Relaxed surfaces of CuAlZn2S4 (I-42m)

Miller indices refer to the conventional cell with roughly a = 5.4 Å, c = 10.7 Å. A slab's termination, or an adsorbate's site, needn't be the most stable one. Unless it was free, the lattice is the bulk crystal's, which may come from another functional.

A (110) slab with CO added as an adsorbate (3 Al, 1 C, 3 Cu, 1 O, 12 S and 6 Zn atoms), relaxed in r2SCAN with the first 14 atoms held:
26
Lattice="6.5207 0 0 -2.1442 6.1581 0 0 0 25.4723" pbc="T T F"
S 3.022 2.3 5.62
Zn 4.585 1.188 6.609
Al 2.145 2.922 7.515
S -0.055 2.235 7.659
S 2.071 5.226 7.66
Cu 6.178 0.057 8.169
S 3.116 2.233 9.506
Zn 5.349 2.913 9.583
Zn 1.063 6.06 9.583
S -1.129 5.25 9.661
S -0.063 2.128 11.486
Cu 2.1 2.956 11.486
S 2.17 5.271 11.486
Al 4.302 6.025 11.486
S -1.133 5.253 13.317
Zn 5.34 2.916 13.37
Zn 1.058 6.066 13.371
S 3.103 2.242 13.478
S -0.054 2.143 15.248
S 2.157 5.257 15.251
Cu 4.45 5.917 15.325
Al 2.1 2.955 15.457
Zn 4.562 1.21 16.294
C -1.214 5.309 16.837
S 3.008 2.31 17.332
O -0.718 4.958 17.791

A (110) slab with CO added as an adsorbate (3 Al, 1 C, 3 Cu, 1 O, 12 S and 6 Zn atoms), relaxed in r2SCAN with the first 14 atoms held:
26
Lattice="6.5207 0 0 -2.1442 6.1581 0 0 0 25.4723" pbc="T T F"
S 3.022 2.3 5.62
Zn 4.585 1.188 6.609
Al 2.145 2.922 7.515
S -0.055 2.235 7.659
S 2.071 5.226 7.66
Cu 6.178 0.057 8.169
S 3.116 2.233 9.506
Zn 5.349 2.913 9.583
Zn 1.063 6.06 9.583
S -1.129 5.25 9.661
S -0.063 2.128 11.486
Cu 2.1 2.956 11.486
S 2.17 5.271 11.486
Al 4.302 6.025 11.486
S -1.123 5.247 13.307
S 3.123 2.229 13.447
Zn 5.351 2.905 13.4
Zn 1.072 6.061 13.399
Cu 6.157 0.072 14.754
S -0.049 2.234 15.325
S 2.075 5.223 15.325
Al 2.166 2.909 15.427
Zn 4.74 1.08 16.615
S 3.048 2.283 17.325
C 5.962 0.212 18.124
O -2.03 5.891 18.882

A (110) slab (3 Al, 3 Cu, 12 S and 6 Zn atoms), relaxed in r2SCAN with the first 14 atoms held:
24
Lattice="6.5207 0 0 -2.1442 6.1581 0 0 0 25.4723" pbc="T T F"
S 3.022 2.3 5.62
Zn 4.585 1.188 6.609
Al 2.145 2.922 7.515
S -0.055 2.235 7.659
S 2.071 5.226 7.66
Cu 6.178 0.057 8.169
S 3.116 2.233 9.506
Zn 5.349 2.913 9.583
Zn 1.063 6.06 9.583
S -1.129 5.25 9.661
S -0.063 2.128 11.486
Cu 2.1 2.956 11.486
S 2.17 5.271 11.486
Al 4.302 6.025 11.486
S -1.13 5.251 13.312
Zn 5.35 2.914 13.39
Zn 1.064 6.058 13.39
S 3.118 2.232 13.466
Cu 6.177 0.058 14.804
S -0.053 2.235 15.313
S 2.072 5.226 15.313
Al 2.146 2.923 15.457
Zn 4.586 1.19 16.36
S 3.024 2.299 17.35
